Relaxed surfaces of Sr5O4 (I4/m)

Miller indices refer to the conventional cell with roughly a = 8.4 Å, c = 5.3 Å. A slab's termination, or an adsorbate's site, needn't be the most stable one. Unless it was free, the lattice is the bulk crystal's, which may come from another functional.

A (001) slab (12 O and 15 Sr atoms), relaxed in RPBE:
27
Lattice="8.4968 0 0 0 8.4968 0 0 0 20.7393" pbc="T T F"
Sr 0 0 7.609
Sr 3.239 1.569 7.71
Sr 6.928 3.239 7.71
Sr 1.569 5.258 7.71
Sr 5.258 6.928 7.71
O 6.003 0.818 7.844
O 0.818 2.494 7.844
O 7.679 6.003 7.844
O 2.494 7.679 7.844
Sr 5.859 0.933 10.37
O 3.399 1.739 10.37
Sr 0.933 2.638 10.37
O 6.758 3.399 10.37
Sr 4.248 4.248 10.37
O 1.739 5.097 10.37
Sr 7.564 5.859 10.37
O 5.097 6.758 10.37
Sr 2.638 7.564 10.37
O 6.003 0.818 12.895
O 0.818 2.494 12.895
O 7.679 6.003 12.895
O 2.494 7.679 12.895
Sr 3.239 1.569 13.029
Sr 6.928 3.239 13.029
Sr 1.569 5.258 13.029
Sr 5.258 6.928 13.029
Sr 0 0 13.13

A (001) slab with O added as an adsorbate (13 O and 15 Sr atoms), relaxed in RPBE with the first 18 atoms held:
28
Lattice="8.4968 0 0 0 8.4968 0 0 0 20.7393" pbc="T T F"
Sr 0 0 6.359
Sr 3.239 1.569 6.46
Sr 6.928 3.239 6.46
Sr 1.569 5.258 6.46
Sr 5.258 6.928 6.46
O 6.003 0.818 6.594
O 0.818 2.494 6.594
O 7.679 6.003 6.594
O 2.494 7.679 6.594
Sr 5.859 0.933 9.12
O 3.399 1.739 9.12
Sr 0.933 2.638 9.12
O 6.758 3.399 9.12
Sr 4.248 4.248 9.12
O 1.739 5.097 9.12
Sr 7.564 5.859 9.12
O 5.097 6.758 9.12
Sr 2.638 7.564 9.12
O 5.95 0.845 11.631
O 0.849 2.539 11.632
O 4.253 4.247 11.571
O 7.651 5.946 11.631
O 2.543 7.647 11.631
Sr 3.358 1.697 11.692
Sr 6.798 3.358 11.692
Sr 1.694 5.143 11.692
Sr 5.143 6.802 11.692
Sr 0.004 0.005 11.877

A (001) slab with CO added as an adsorbate (1 C, 13 O and 15 Sr atoms), relaxed in RPBE with the first 18 atoms held:
29
Lattice="8.4968 0 0 0 8.4968 0 0 0 20.7393" pbc="T T F"
Sr 0 0 6.359
Sr 3.239 1.569 6.46
Sr 6.928 3.239 6.46
Sr 1.569 5.258 6.46
Sr 5.258 6.928 6.46
O 6.003 0.818 6.594
O 0.818 2.494 6.594
O 7.679 6.003 6.594
O 2.494 7.679 6.594
Sr 5.859 0.933 9.12
O 3.399 1.739 9.12
Sr 0.933 2.638 9.12
O 6.758 3.399 9.12
Sr 4.248 4.248 9.12
O 1.739 5.097 9.12
Sr 7.564 5.859 9.12
O 5.097 6.758 9.12
Sr 2.638 7.564 9.12
O 5.986 0.789 11.633
O 0.758 2.41 11.578
O 7.654 5.971 11.625
O 2.458 7.706 11.649
Sr 6.921 3.262 11.697
Sr 5.246 6.902 11.705
Sr 3.286 1.586 11.754
C 4.245 4.264 11.838
Sr 1.611 5.28 11.756
Sr 0.002 0.019 11.873
O 3.485 3.933 12.846

A (001) slab with CO added as an adsorbate (1 C, 13 O and 15 Sr atoms), relaxed in RPBE with the first 18 atoms held:
29
Lattice="8.4968 0 0 0 8.4968 0 0 0 20.7393" pbc="T T F"
Sr 0 0 6.359
Sr 3.239 1.569 6.46
Sr 6.928 3.239 6.46
Sr 1.569 5.258 6.46
Sr 5.258 6.928 6.46
O 6.003 0.818 6.594
O 0.818 2.494 6.594
O 7.679 6.003 6.594
O 2.494 7.679 6.594
Sr 5.859 0.933 9.12
O 3.399 1.739 9.12
Sr 0.933 2.638 9.12
O 6.758 3.399 9.12
Sr 4.248 4.248 9.12
O 1.739 5.097 9.12
Sr 7.564 5.859 9.12
O 5.097 6.758 9.12
Sr 2.638 7.564 9.12
O 0.888 2.609 11.608
O 2.666 7.558 11.637
O 5.95 0.802 11.714
O 7.666 6.002 11.666
Sr 5.152 6.877 11.746
Sr 1.617 5.32 11.83
Sr 3.388 1.43 11.93
Sr 6.771 3.412 11.9
Sr 8.342 8.386 12.024
C 0.687 2.643 12.984
O 1.212 1.647 13.588

A (001) slab with CO added as an adsorbate (1 C, 13 O and 15 Sr atoms), relaxed in RPBE with the first 18 atoms held:
29
Lattice="8.4968 0 0 0 8.4968 0 0 0 20.7393" pbc="T T F"
Sr 0 0 6.359
Sr 3.239 1.569 6.46
Sr 6.928 3.239 6.46
Sr 1.569 5.258 6.46
Sr 5.258 6.928 6.46
O 6.003 0.818 6.594
O 0.818 2.494 6.594
O 7.679 6.003 6.594
O 2.494 7.679 6.594
Sr 5.859 0.933 9.12
O 3.399 1.739 9.12
Sr 0.933 2.638 9.12
O 6.758 3.399 9.12
Sr 4.248 4.248 9.12
O 1.739 5.097 9.12
Sr 7.564 5.859 9.12
O 5.097 6.758 9.12
Sr 2.638 7.564 9.12
O 0.825 2.555 11.598
O 7.652 6.063 11.641
O 5.948 0.837 11.709
Sr 5.204 6.884 11.746
O 2.557 7.613 11.665
Sr 3.406 1.443 11.894
Sr 6.783 3.373 11.908
Sr 1.592 5.323 11.885
Sr 8.419 8.398 11.966
C 0.98 2.442 12.982
O 0.375 3.359 13.62

A (001) slab with Sr3 beyond the crystal's formula (36 O and 48 Sr atoms), relaxed in r2SCAN:
84
Lattice="8.3241 0 0 0 16.6483 0 0 0 25.8691" pbc="T T F"
Sr 2.509 1.587 7.005
Sr 5.816 15.058 7.002
Sr 6.903 3.366 7.598
Sr 1.423 13.281 7.595
Sr 1.567 5.256 7.707
Sr 5.104 6.803 7.727
Sr 0 8.324 7.659
Sr 3.22 9.844 7.726
Sr 6.759 11.39 7.707
O 0.896 2.97 7.83
O 7.43 13.676 7.829
O 7.469 5.881 7.867
O 2.491 7.563 7.913
O 5.835 9.084 7.913
O 0.856 10.769 7.866
Sr 0.913 2.563 10.232
O 6.63 3.274 10.221
Sr 4.121 4.075 10.233
Sr 4.204 12.573 10.232
O 1.694 13.374 10.219
Sr 7.413 14.085 10.23
Sr 5.646 0.884 10.288
O 1.688 5.009 10.335
Sr 7.398 5.701 10.333
O 4.99 6.607 10.302
O 3.335 10.041 10.301
Sr 0.927 10.948 10.333
O 6.636 11.64 10.334
Sr 2.677 15.764 10.289
Sr 2.598 7.409 10.367
Sr 5.727 9.239 10.367
O 3.287 1.636 10.464
O 5.037 15.013 10.461
Sr 0 0 12.935
O 5.858 0.852 12.935
Sr 3.205 1.574 12.935
O 0.79 2.507 12.935
Sr 6.736 3.209 12.935
Sr 1.564 5.029 12.935
O 7.481 5.813 12.935
Sr 5.065 6.709 12.935
O 2.503 7.514 12.935
Sr 0 8.324 12.935
O 5.821 9.135 12.934
Sr 3.259 9.939 12.934
O 0.844 10.835 12.934
Sr 6.76 11.62 12.934
Sr 1.588 13.439 12.934
O 7.535 14.141 12.934
Sr 5.12 15.074 12.934
O 2.466 15.797 12.934
O 3.287 1.636 15.409
O 5.037 15.013 15.405
O 1.688 5.009 15.535
Sr 7.398 5.701 15.537
Sr 2.597 7.409 15.502
Sr 5.726 9.239 15.502
Sr 0.926 10.947 15.536
O 6.636 11.64 15.534
Sr 5.647 0.884 15.581
Sr 0.912 2.564 15.639
Sr 4.12 4.075 15.638
O 4.99 6.607 15.568
O 3.334 10.041 15.567
Sr 4.203 12.573 15.636
O 1.694 13.374 15.648
Sr 7.411 14.085 15.637
Sr 2.678 15.764 15.581
O 6.63 3.274 15.65
O 0.894 2.972 18.04
O 7.468 5.88 18.003
O 2.489 7.564 17.956
O 5.833 9.085 17.956
O 0.855 10.768 18.002
O 7.428 13.679 18.039
Sr 5.104 6.804 18.143
Sr 3.22 9.845 18.142
Sr 1.565 5.258 18.162
Sr 0 8.324 18.21
Sr 6.757 11.392 18.162
Sr 6.901 3.367 18.274
Sr 1.421 13.282 18.271
Sr 2.508 1.59 18.867
Sr 5.815 15.061 18.864

A (001) slab with Sr5O2 beyond the crystal's formula (30 O and 40 Sr atoms), relaxed in r2SCAN:
70
Lattice="8.3241 0 0 0 16.6483 0 0 0 23.2519" pbc="T T F"
Sr 8.233 0.14 7.48
Sr 8.314 8.302 7.626
Sr 1.424 13.239 7.586
Sr 5.232 15.085 7.595
Sr 3.286 1.725 7.651
Sr 6.799 3.33 7.715
Sr 1.546 5.136 7.722
Sr 5.093 6.777 7.708
Sr 3.221 9.819 7.687
Sr 6.722 11.458 7.679
O 5.883 0.873 7.838
O 7.483 14.153 7.807
O 0.831 2.543 7.854
O 7.495 5.857 7.912
O 2.456 7.489 7.909
O 5.845 9.119 7.899
O 0.806 10.776 7.858
O 3.339 1.693 10.236
O 6.643 11.645 10.242
Sr 4.155 12.487 10.215
O 1.661 13.307 10.221
O 5 14.987 10.203
Sr 5.736 0.916 10.291
Sr 0.909 2.566 10.307
O 6.654 3.345 10.273
Sr 4.173 4.181 10.323
O 1.677 5 10.338
O 4.992 6.651 10.301
Sr 2.586 7.435 10.349
O 3.322 9.99 10.265
Sr 0.9 10.886 10.319
Sr 7.44 14.071 10.252
Sr 7.401 5.762 10.362
Sr 5.739 9.217 10.35
Sr 2.603 15.715 10.353
Sr 3.253 1.596 12.945
Sr 1.559 5.095 12.899
Sr 3.262 9.925 12.933
Sr 6.748 11.594 12.902
Sr 1.576 13.375 12.903
Sr 5.086 15.048 12.89
O 2.485 15.811 12.914
Sr 8.313 16.629 12.929
O 5.832 0.817 12.979
O 0.823 2.469 13.016
Sr 6.75 3.246 12.961
O 7.486 5.824 13.049
Sr 5.046 6.739 13
O 2.501 7.504 13.031
Sr 0.007 8.324 13.037
O 5.843 9.165 13.009
O 0.84 10.821 12.987
O 7.494 14.159 12.951
O 1.706 13.321 15.343
O 4.991 14.953 15.34
O 3.332 1.619 15.398
O 6.603 3.289 15.414
O 5.003 6.658 15.444
O 3.356 10.035 15.393
O 6.641 11.691 15.353
Sr 5.687 0.832 15.537
Sr 7.394 14.033 15.544
Sr 2.617 15.674 15.529
Sr 0.876 2.437 15.601
Sr 5.764 9.352 15.573
Sr 0.941 10.991 15.565
Sr 4.172 12.508 15.626
Sr 7.254 5.725 15.657
Sr 2.738 7.572 15.665
Sr 4.254 4.022 15.772

A (001) slab with Sr5 beyond the crystal's formula (36 O and 50 Sr atoms), relaxed in r2SCAN:
86
Lattice="8.3241 0 0 0 16.6483 0 0 0 25.8691" pbc="T T F"
Sr 0.051 0.298 7.454
Sr 8.273 8.026 7.454
Sr 6.599 11.318 7.499
Sr 1.725 13.655 7.499
Sr 3.279 9.674 7.613
Sr 5.045 15.298 7.613
Sr 3.302 1.666 7.728
Sr 6.756 3.318 7.736
Sr 1.568 5.006 7.736
Sr 5.022 6.659 7.728
O 5.729 9.03 7.803
O 2.595 15.942 7.803
O 5.853 0.957 7.865
O 0.848 2.557 7.915
O 7.476 5.767 7.915
O 2.471 7.367 7.865
O 6.646 11.617 10.237
Sr 4.162 12.486 10.188
O 1.678 13.355 10.237
Sr 5.774 0.916 10.322
O 3.337 1.701 10.332
O 4.987 6.624 10.332
Sr 2.55 7.408 10.322
Sr 5.753 9.188 10.289
O 3.324 9.961 10.252
Sr 0.919 10.94 10.294
Sr 7.405 14.033 10.294
O 5 15.011 10.252
Sr 2.571 15.784 10.289
Sr 0.911 2.596 10.383
O 6.654 3.337 10.367
Sr 4.162 4.162 10.403
O 1.67 4.987 10.367
Sr 7.413 5.728 10.383
O 0.839 10.835 12.848
O 7.485 14.138 12.848
Sr 0 0 12.935
Sr 0 8.324 12.935
O 5.822 9.155 12.912
Sr 3.267 9.893 12.889
Sr 6.738 11.56 12.873
Sr 1.586 13.413 12.873
Sr 5.057 15.079 12.889
O 2.502 15.818 12.912
O 5.822 0.831 12.957
Sr 3.267 1.569 12.98
O 0.839 2.51 13.021
Sr 6.738 3.236 12.996
Sr 1.586 5.088 12.996
O 7.485 5.814 13.021
Sr 5.057 6.755 12.98
O 2.502 7.494 12.957
Sr 5.774 9.24 15.547
O 3.337 10.025 15.537
Sr 0.911 10.921 15.486
O 6.654 11.661 15.502
Sr 4.162 12.486 15.466
O 1.67 13.311 15.502
Sr 7.413 14.052 15.486
O 4.987 14.948 15.537
Sr 2.55 15.732 15.547
Sr 5.753 0.864 15.58
O 3.324 1.637 15.617
Sr 0.919 2.615 15.575
O 6.646 3.293 15.632
O 1.678 5.031 15.632
Sr 7.405 5.709 15.575
O 5 6.687 15.617
Sr 2.571 7.46 15.58
Sr 4.162 4.162 15.681
O 5.853 9.282 18.004
O 0.848 10.881 17.954
O 7.476 14.091 17.954
O 2.471 15.691 18.004
O 5.729 0.706 18.066
O 2.595 7.618 18.066
Sr 3.302 9.99 18.141
Sr 6.756 11.642 18.133
Sr 1.568 13.331 18.133
Sr 5.022 14.983 18.141
Sr 3.279 1.35 18.256
Sr 5.045 6.974 18.256
Sr 6.599 2.993 18.37
Sr 1.725 5.331 18.37
Sr 0.051 8.622 18.415
Sr 8.273 16.35 18.415

A (001) slab with Sr3 beyond the crystal's formula (36 O and 48 Sr atoms), relaxed in r2SCAN:
84
Lattice="8.3241 0 0 0 16.6483 0 0 0 25.8691" pbc="T T F"
Sr 8.268 0.123 7.263
Sr 3.098 1.456 7.603
Sr 6.868 3.479 7.647
Sr 0.017 8.227 7.639
Sr 6.829 11.36 7.567
Sr 1.904 13.595 7.577
Sr 1.616 5.102 7.715
Sr 5.077 6.818 7.727
Sr 3.16 9.814 7.716
O 0.819 2.531 7.786
O 7.528 5.817 7.888
O 2.539 7.43 7.895
O 5.876 9.105 7.869
O 0.797 10.553 7.871
O 2.05 15.956 7.865
O 3.317 1.632 10.182
O 1.757 13.351 10.202
Sr 2.609 15.736 10.25
Sr 0.862 2.551 10.261
O 6.662 3.33 10.295
Sr 4.179 4.115 10.272
O 1.688 4.952 10.293
O 5.007 6.633 10.3
Sr 5.746 9.262 10.324
O 3.333 9.989 10.292
Sr 0.919 10.964 10.265
O 6.672 11.694 10.259
Sr 4.219 12.562 10.267
Sr 7.321 14.119 10.295
Sr 5.699 0.82 10.352
Sr 7.414 5.739 10.366
Sr 2.601 7.398 10.355
O 4.997 14.98 10.629
Sr 0 0 12.935
O 5.857 0.846 12.889
Sr 3.246 1.566 12.854
Sr 1.563 5.039 12.939
O 2.502 7.481 12.946
Sr 0 8.324 12.935
O 5.822 9.167 12.923
Sr 3.246 9.911 12.91
O 0.833 10.837 12.915
Sr 6.761 11.609 12.93
Sr 1.587 13.42 12.905
O 7.51 14.141 12.901
O 0.814 2.508 12.968
Sr 6.737 3.228 12.964
O 7.491 5.812 12.954
Sr 5.078 6.737 12.959
Sr 5.078 15.082 13.015
O 2.467 15.803 12.98
O 3.327 1.669 15.24
Sr 2.578 7.386 15.545
Sr 5.723 9.251 15.514
Sr 0.91 10.909 15.503
Sr 2.626 15.829 15.518
Sr 5.715 0.912 15.619
Sr 1.003 2.529 15.574
Sr 4.105 4.086 15.602
O 1.652 4.954 15.61
Sr 7.405 5.684 15.604
O 4.991 6.659 15.577
O 3.317 10.015 15.569
O 6.636 11.696 15.576
Sr 4.146 12.534 15.597
O 1.662 13.318 15.574
Sr 7.462 14.097 15.608
O 6.567 3.298 15.667
O 5.008 15.016 15.688
O 6.274 0.693 18.004
O 7.527 6.096 17.998
O 2.448 7.544 18
O 5.785 9.218 17.974
O 0.796 10.832 17.982
Sr 3.247 9.831 18.142
O 7.505 14.118 18.083
Sr 5.164 6.834 18.154
Sr 8.307 8.421 18.23
Sr 6.708 11.546 18.154
Sr 1.456 13.169 18.223
Sr 6.42 3.053 18.292
Sr 1.495 5.288 18.302
Sr 5.226 15.192 18.266
Sr 0.056 16.525 18.606

A (001) slab with Sr2 beyond the crystal's formula (32 O and 42 Sr atoms), relaxed in r2SCAN:
74
Lattice="8.3241 0 0 0 16.6483 0 0 0 28.4864" pbc="T T F"
Sr 5.182 6.736 7.702
O 4.947 6.605 10.067
Sr 4.136 4.064 10.196
Sr 4.143 12.538 10.23
Sr 5.711 0.92 10.31
Sr 0.93 2.574 10.319
Sr 2.53 7.378 10.285
Sr 5.697 9.416 10.299
Sr 0.96 10.963 10.29
Sr 7.393 14.047 10.296
Sr 2.619 15.731 10.307
Sr 7.493 5.587 10.35
O 3.328 1.661 10.498
O 6.639 3.291 10.547
O 1.638 4.962 10.534
O 3.325 10.09 10.51
O 6.625 11.712 10.482
O 1.69 13.33 10.48
O 4.984 14.977 10.484
O 2.523 7.477 12.843
O 5.837 9.14 12.841
O 5.835 0.821 12.902
Sr 3.256 1.569 12.947
O 0.838 2.473 12.895
O 7.472 5.835 12.922
Sr 5.077 6.743 12.873
Sr 8.309 8.334 12.892
Sr 3.241 9.916 12.923
O 0.823 10.81 12.873
Sr 6.753 11.613 12.928
Sr 1.582 13.403 12.927
O 7.492 14.163 12.88
Sr 5.069 15.066 12.931
O 2.482 15.816 12.887
Sr 0.001 16.64 12.912
Sr 6.74 3.226 12.97
Sr 1.586 5.051 12.968
Sr 2.576 7.435 15.519
Sr 5.747 9.26 15.516
Sr 0.906 10.918 15.539
Sr 5.733 0.874 15.558
O 3.339 1.676 15.614
Sr 0.921 2.57 15.563
O 6.649 3.346 15.645
Sr 4.178 4.152 15.595
O 1.639 5.009 15.644
Sr 7.409 5.743 15.614
O 5.014 6.651 15.564
O 3.324 10.013 15.592
O 6.651 11.665 15.584
Sr 4.161 12.494 15.575
O 1.68 13.318 15.599
Sr 7.417 14.068 15.556
O 4.994 14.971 15.606
Sr 2.58 15.731 15.559
O 5.847 9.195 17.939
O 5.861 0.775 18.004
O 0.837 2.396 17.977
O 2.524 7.525 17.952
O 0.834 10.825 17.989
O 7.502 14.158 18.003
O 2.472 15.805 18.006
Sr 4.993 6.899 18.136
Sr 3.202 1.523 18.197
Sr 6.789 3.07 18.187
Sr 1.632 5.108 18.201
Sr 3.232 9.912 18.168
Sr 6.776 11.566 18.177
Sr 1.544 13.404 18.179
Sr 5.093 15.087 18.19
Sr 0.026 8.422 18.291
Sr 0.019 16.596 18.256
O 7.539 5.881 18.419
Sr 7.304 5.751 20.784

A (001) slab with Sr8O2 beyond the crystal's formula (34 O and 48 Sr atoms), relaxed in r2SCAN:
82
Lattice="11.7721 0 0 0 11.7721 0 0 0 25.8691" pbc="T T F"
Sr 0.085 0.271 7.259
Sr 5.782 5.627 7.403
Sr 8.297 1.389 7.643
Sr 9.377 4.655 7.595
Sr 2.566 7.016 7.581
Sr 6.925 9.145 7.552
Sr 4.618 2.435 7.726
Sr 1.245 3.457 7.703
Sr 3.518 10.632 7.695
O 2.354 1.226 7.827
O 10.593 2.42 7.8
O 7.046 3.517 7.827
O 4.65 8.305 7.824
O 3.542 4.689 7.861
O 1.176 3.533 10.224
Sr 11.726 5.976 10.24
Sr 2.461 1.14 10.3
O 8.235 1.214 10.277
O 4.704 2.349 10.28
Sr 10.575 2.453 10.271
Sr 7.074 3.47 10.305
Sr 3.396 4.716 10.327
O 9.443 4.735 10.252
O 2.336 7.08 10.257
Sr 4.693 8.331 10.285
Sr 1.071 9.261 10.328
O 7.095 9.391 10.266
Sr 9.357 10.498 10.328
O 3.579 10.611 10.27
Sr 5.958 11.751 10.292
Sr 8.426 7.115 10.385
O 10.599 8.25 10.654
Sr 1.167 3.417 12.817
Sr 0 0 12.935
O 2.375 1.155 12.946
Sr 8.351 1.197 12.943
O 10.573 2.358 12.95
Sr 4.7 2.472 12.913
O 7.067 3.536 12.933
O 3.547 4.728 12.929
Sr 9.315 4.684 12.935
Sr 5.886 5.886 12.935
O 8.225 7.044 12.94
Sr 2.458 7.088 12.934
O 4.705 8.236 12.936
O 1.199 9.414 12.919
Sr 3.421 10.576 12.926
O 9.397 10.617 12.923
Sr 7.072 9.3 12.956
Sr 10.605 8.356 13.052
O 1.173 3.522 15.215
Sr 2.415 1.274 15.541
Sr 10.701 2.511 15.541
Sr 3.346 4.657 15.484
Sr 8.376 7.056 15.542
Sr 5.814 0.021 15.577
O 8.193 1.161 15.6
O 4.677 2.382 15.603
Sr 7.08 3.441 15.584
O 9.436 4.692 15.613
Sr 0.046 5.796 15.629
O 2.33 7.037 15.617
O 10.596 8.239 15.645
Sr 4.698 8.303 15.564
Sr 1.197 9.319 15.598
O 7.068 9.423 15.59
O 3.537 10.558 15.592
Sr 9.311 10.633 15.569
O 7.122 3.467 18.046
O 8.23 7.083 18.009
O 4.726 8.256 18.042
O 9.418 10.546 18.042
Sr 7.154 9.338 18.143
O 1.179 9.352 18.069
Sr 8.254 1.14 18.175
Sr 10.527 8.315 18.166
Sr 3.475 10.383 18.226
Sr 4.847 2.627 18.318
Sr 9.206 4.756 18.288
Sr 2.395 7.117 18.275
Sr 5.99 6.145 18.466
Sr 11.687 11.501 18.61

A (001) slab with Sr5 beyond the crystal's formula (36 O and 50 Sr atoms), relaxed in r2SCAN:
86
Lattice="8.3241 0 0 0 16.6483 0 0 0 25.8691" pbc="T T F"
Sr 6.708 11.216 7.282
Sr 8.238 0.172 7.43
Sr 1.342 13.268 7.523
Sr 3.319 1.726 7.636
Sr 5.065 6.731 7.605
Sr 0.001 8.208 7.576
Sr 3.171 9.8 7.611
Sr 5.258 15.094 7.578
Sr 6.791 3.321 7.694
Sr 1.545 5.081 7.675
O 5.843 0.906 7.83
O 0.845 2.587 7.822
O 2.464 7.466 7.849
O 5.824 9.042 7.8
O 0.797 10.772 7.781
O 7.585 14.453 7.779
O 7.483 5.826 7.865
O 3.283 9.967 10.226
Sr 4.041 12.57 10.171
Sr 7.461 14.165 10.218
O 4.991 15.027 10.241
Sr 5.736 0.922 10.292
O 3.338 1.693 10.275
Sr 0.911 2.564 10.283
O 6.652 3.338 10.295
Sr 4.173 4.17 10.322
O 1.687 4.985 10.289
Sr 7.388 5.744 10.317
O 4.986 6.636 10.307
Sr 2.576 7.404 10.295
Sr 5.662 9.142 10.275
Sr 0.945 10.875 10.258
O 1.644 13.33 10.255
Sr 2.599 15.767 10.347
Sr 1.554 5.085 12.834
Sr 0 0 12.935
O 0.829 2.477 12.92
Sr 6.781 3.26 12.949
O 7.466 5.811 12.935
O 2.518 7.512 12.914
Sr 0 8.324 12.935
Sr 3.271 9.912 12.895
O 0.858 10.837 12.935
Sr 1.543 13.389 12.92
O 7.495 14.171 12.949
Sr 5.091 15.049 12.9
O 2.512 15.814 12.885
O 5.813 0.834 12.984
Sr 3.233 1.599 12.969
Sr 5.053 6.736 12.974
O 5.806 9.136 12.955
Sr 6.77 11.563 13.035
Sr 5.725 0.881 15.522
Sr 4.152 12.479 15.547
O 3.333 1.621 15.628
O 6.68 3.318 15.615
Sr 7.379 5.773 15.611
O 5.041 6.681 15.643
Sr 2.662 7.506 15.594
Sr 5.749 9.245 15.574
O 3.338 10.012 15.562
Sr 0.936 10.904 15.552
O 6.637 11.663 15.58
O 1.672 13.311 15.574
Sr 7.414 14.085 15.586
O 4.986 14.956 15.594
Sr 2.588 15.726 15.577
Sr 0.863 2.484 15.651
Sr 4.284 4.078 15.698
O 5.861 9.183 18.02
O 0.841 10.822 18.005
O 7.479 14.061 18.047
O 2.481 15.742 18.039
O 0.739 2.196 18.09
O 7.528 5.876 18.089
O 2.501 7.606 18.069
Sr 6.779 11.568 18.195
Sr 1.533 13.328 18.175
Sr 5.005 14.922 18.233
Sr 3.066 1.555 18.291
Sr 6.982 3.38 18.346
Sr 5.153 6.848 18.258
Sr 8.323 8.44 18.293
Sr 3.26 9.917 18.264
Sr 0.087 16.476 18.439
Sr 1.616 5.432 18.587
